Relaxed structures from a DFT study of a free-standing 0.69 nm thick (111) film of Al (Fm-3m); 3 atomic layers, with 7.3 H atoms/nm² adsorbed in an ordered layer on the top face

They can include metastable forms, forms that only their symmetry keeps from distorting, and reference structures, such as a clean host or a free molecule. Many lattices were held, and may come from another functional.

A film (6 Al and 1 H atoms), relaxed in PBEsol:
7
Lattice="4.2303 2.4424 0 -1.4101 2.4424 0 0 0 19.6" pbc="T T F"
Al -0.065 1.595 7.301
Al 2.808 1.629 7.35
Al 1.388 0.806 9.599
Al 2.806 3.255 9.751
H 1.612 0.932 11.375
Al 4.199 2.429 12.12
Al 1.386 2.429 12.621

A film (6 Al and 1 H atoms), relaxed in PBEsol:
7
Lattice="4.2303 2.4424 0 -1.4101 2.4424 0 0 0 19.6" pbc="T T F"
Al 0.144 1.717 7.213
Al 2.953 1.707 7.355
Al 1.512 0.879 9.548
Al 2.961 3.341 9.856
Al 1.283 2.374 11.869
Al 4.172 2.41 12.35
H 3.929 2.275 13.944

A film (6 Al and 1 H atoms), relaxed in PBEsol:
7
Lattice="4.2303 2.4424 0 -1.4101 2.4424 0 0 0 19.6" pbc="T T F"
Al -0.003 1.716 7.412
Al 2.832 1.725 7.474
Al 1.409 0.904 9.709
Al 2.824 3.349 9.8
Al 0.028 0.106 12.04
Al 1.339 2.491 12.008
H 2.801 1.707 12.947

A film (6 Al and 1 H atoms), relaxed in r2SCAN:
7
Lattice="4.2303 2.4424 0 -1.4101 2.4424 0 0 0 19.6" pbc="T T F"
Al -0.005 1.715 7.417
Al 2.837 1.728 7.482
Al 1.409 0.903 9.716
Al 2.82 3.346 9.804
Al 0.025 0.104 12.017
Al 1.343 2.494 12.012
H 2.801 1.707 12.941

A film (6 Al and 1 H atoms), relaxed in PBEsol:
7
Lattice="4.2303 2.4424 0 -1.4101 2.4424 0 0 0 19.6" pbc="T T F"
Al 2.819 1.658 7.281
Al -0.002 1.654 7.359
Al 2.813 3.274 9.577
Al 1.43 0.858 9.729
Al 4.138 2.47 11.935
Al 1.369 2.488 12.069
H 1.213 0.877 13.062

A film (6 Al and 1 H atoms), relaxed in r2SCAN:
7
Lattice="4.2303 2.4424 0 -1.4101 2.4424 0 0 0 19.6" pbc="T T F"
Al 2.823 1.665 7.283
Al 0 1.661 7.368
Al 2.814 3.284 9.582
Al 1.421 0.859 9.733
Al 4.141 2.467 11.928
Al 1.364 2.468 12.061
H 1.218 0.874 13.056
